Relaxed structures: Immm V3B4(001) on F-43m CdS(100)

4 cells of V3B4(001) on 2 of CdS(100), with [010] along [001]; the film is strained by −1.2% and −3.0% in the plane and +0.9% along its normal. The learned potential PET-MAD placed the film on the substrate, for up to three pairs of terminations. DFT then relaxed up to 6 Å on each side of the interface, with the rest of the substrate held and the rest of the film rigid, and the same atoms of each slab alone.

The interface (32 B, 16 Cd, 16 S and 24 V atoms), relaxed in r2SCAN+rVV10:
88
Lattice="4.1451 4.1451 0 -4.1451 4.1451 0 0 0 48" pbc="T T F"
Cd 0.002 8.282 6.95
S -1.817 4.143 7.151
S 1.823 4.144 7.154
Cd -2.072 2.071 8.644
Cd -2.072 6.214 8.642
S 0.001 2.061 10.127
S 0 6.23 10.127
Cd 0 0 11.577
Cd 0 4.145 11.577
S -2.072 4.145 13.042
S 2.072 4.145 13.042
Cd -2.072 2.072 14.508
Cd 2.073 2.073 14.508
S 0 2.072 15.973
S 0 6.218 15.973
Cd 0 0 17.439
Cd 0 4.145 17.439
S -2.072 4.145 18.904
S 2.072 4.145 18.904
Cd -2.072 2.072 20.37
Cd 2.072 2.072 20.37
S 0 2.072 21.835
S 0 6.218 21.835
Cd 0 0 23.301
Cd 0 4.145 23.301
S -2.079 3.921 24.731
S 2.079 4.355 24.734
Cd -2.074 6.21 25.648
Cd -2.268 3.683 27.317
Cd 2.272 4.579 27.322
S 0.189 2.035 27.553
S -0.189 6.224 27.551
V 1.003 1.058 29.571
V -0.96 3.033 29.586
V 0.952 5.213 29.586
V -1.01 7.188 29.571
B -3.09 3.108 30.294
B 1.063 3.114 30.31
B -1.07 5.131 30.31
B 3.083 5.137 30.293
B -0.004 4.122 31.202
B -2.076 6.195 31.201
B 2.069 6.195 31.183
B -0.004 8.268 31.188
V -0.001 2.046 32.071
V -2.076 4.118 32.086
V 2.069 4.127 32.086
V -0.007 6.198 32.071
B -0.004 4.122 32.942
B -2.076 6.195 32.943
B 2.069 6.195 32.937
B -0.004 8.267 32.939
B 1.034 3.087 33.88
B -1.041 5.157 33.88
B 3.105 5.159 33.879
B 1.033 7.231 33.879
V -1.04 3.086 34.57
V -3.112 5.159 34.57
V 1.033 5.159 34.57
V -1.04 7.231 34.57
V 1.032 3.086 36.205
V -1.041 5.158 36.205
V 3.104 5.158 36.205
V 1.032 7.231 36.205
B -1.04 3.085 36.9
B -3.113 5.157 36.9
B 1.032 5.157 36.9
B -1.04 7.23 36.9
B -0.005 2.049 37.834
B -2.077 4.121 37.834
B 2.068 4.121 37.834
B -0.005 6.194 37.834
V -0.004 4.121 38.669
V -2.076 6.194 38.669
V 2.069 6.194 38.669
V -0.004 8.267 38.669
B -0.005 2.049 39.572
B -2.077 4.121 39.572
B 2.068 4.121 39.572
B -0.005 6.194 39.572
B -1.041 3.082 40.538
B -3.114 5.155 40.538
B 1.032 5.155 40.538
B -1.041 7.228 40.538
V 1.031 3.085 41.089
V -1.041 5.157 41.089
V 3.104 5.157 41.089
V 1.031 7.23 41.089

The strained slab of Immm V3B4(001) alone (32 B and 24 V atoms), relaxed in r2SCAN+rVV10:
56
Lattice="4.1451 4.1451 0 -4.1451 4.1451 0 0 0 25.6" pbc="T T F"
V -1.04 3.084 7.053
V -3.112 5.156 7.053
V 1.032 5.156 7.053
V -1.04 7.229 7.053
B 1.033 3.083 7.666
B -1.04 5.156 7.666
B 3.105 5.156 7.666
B 1.033 7.229 7.666
B -0.003 4.12 8.597
B -2.076 6.192 8.597
B 2.069 6.193 8.597
B -0.003 8.265 8.597
V -0.004 2.047 9.493
V -2.076 4.12 9.493
V 2.069 4.12 9.493
V -0.004 6.193 9.493
B -0.003 4.12 10.348
B -2.076 6.192 10.348
B 2.069 6.193 10.348
B -0.003 8.265 10.348
B 1.033 3.084 11.285
B -1.04 5.156 11.285
B 3.105 5.156 11.285
B 1.033 7.229 11.285
V -1.04 3.084 11.98
V -3.112 5.156 11.98
V 1.033 5.156 11.98
V -1.04 7.229 11.98
V 1.032 3.083 13.615
V -1.041 5.156 13.615
V 3.104 5.156 13.615
V 1.032 7.228 13.615
B -1.04 3.083 14.31
B -3.113 5.155 14.31
B 1.032 5.155 14.31
B -1.04 7.228 14.31
B -0.004 2.046 15.244
B -2.077 4.119 15.244
B 2.068 4.119 15.244
B -0.004 6.191 15.244
V -0.004 4.119 16.079
V -2.076 6.192 16.079
V 2.069 6.192 16.079
V -0.004 8.264 16.079
B -0.005 2.046 16.982
B -2.077 4.119 16.982
B 2.068 4.119 16.982
B -0.005 6.191 16.982
B -1.041 3.08 17.948
B -3.113 5.153 17.948
B 1.032 5.153 17.948
B -1.041 7.225 17.948
V 1.031 3.083 18.499
V -1.041 5.155 18.499
V 3.104 5.155 18.499
V 1.031 7.228 18.499

The interface (32 B, 16 Cd, 16 S and 24 V atoms), relaxed in r2SCAN+rVV10:
88
Lattice="4.1451 4.1451 0 -4.1451 4.1451 0 0 0 50.4" pbc="T T F"
S 1.972 4.136 7.172
Cd 2.097 2.537 8.931
Cd 2.101 5.748 8.919
S 0.008 2.068 10.334
S 0.016 6.221 10.331
Cd -4.126 4.144 11.808
Cd -0.021 4.146 11.802
S -2.072 4.145 13.26
S 2.072 4.145 13.26
Cd -2.072 2.072 14.726
Cd 2.073 2.073 14.726
S 0 2.072 16.192
S 0 6.218 16.192
Cd 0 0 17.657
Cd 0 4.145 17.657
S -2.072 4.145 19.122
S 2.072 4.145 19.122
Cd -2.072 2.072 20.588
Cd 2.072 2.072 20.588
S 0 2.072 22.053
S 0 6.218 22.053
Cd 0 0 23.519
Cd 0 4.145 23.519
S -2.072 4.145 24.984
S 2.072 4.145 24.984
Cd -2.057 2.097 26.419
Cd -2.084 6.192 26.458
S -0.029 2.062 27.924
S 0.031 6.205 27.883
Cd 0.578 4.107 29.354
Cd 3.645 4.064 29.376
S -2.057 5.483 30.465
V 2.083 3.45 31.716
V 0.047 1.387 31.796
V -2.077 3.502 31.825
V -0.016 5.549 31.783
B 2.086 5.546 32.382
B 0.005 3.469 32.453
B 0.009 7.615 32.474
B -2.06 5.552 32.602
B 1.034 2.455 33.39
B -1.018 4.495 33.394
B 3.108 4.513 33.354
B 1.049 6.569 33.37
V 1.043 4.51 34.248
V -1.028 2.433 34.257
V -3.108 4.506 34.275
V -1.025 6.589 34.275
B 1.042 2.442 35.13
B -1.024 4.508 35.133
B 3.113 4.51 35.117
B 1.045 6.577 35.121
B 0.008 3.474 36.067
B -2.066 5.547 36.068
B 2.08 5.544 36.061
B 0.006 7.619 36.061
V 0.007 1.401 36.757
V -2.065 3.474 36.757
V 2.08 3.474 36.757
V 0.007 5.546 36.757
V 0.006 3.474 38.392
V -2.066 5.546 38.392
V 2.079 5.546 38.392
V 0.006 7.619 38.392
B 0.007 1.4 39.087
B -2.066 3.473 39.087
B 2.079 3.473 39.087
B 0.007 5.545 39.087
B -1.03 2.437 40.021
B -3.103 4.509 40.021
B 1.043 4.509 40.021
B -1.03 6.582 40.021
V 1.043 2.437 40.856
V -1.029 4.509 40.856
V 3.116 4.509 40.856
V 1.043 6.582 40.856
B -1.03 2.437 41.759
B -3.103 4.509 41.759
B 1.042 4.509 41.759
B -1.03 6.582 41.759
B 0.006 1.398 42.725
B -2.067 3.47 42.725
B 2.079 3.47 42.725
B 0.006 5.543 42.725
V 0.006 3.473 43.276
V -2.067 5.545 43.276
V 2.078 5.545 43.276
V 0.006 7.618 43.276
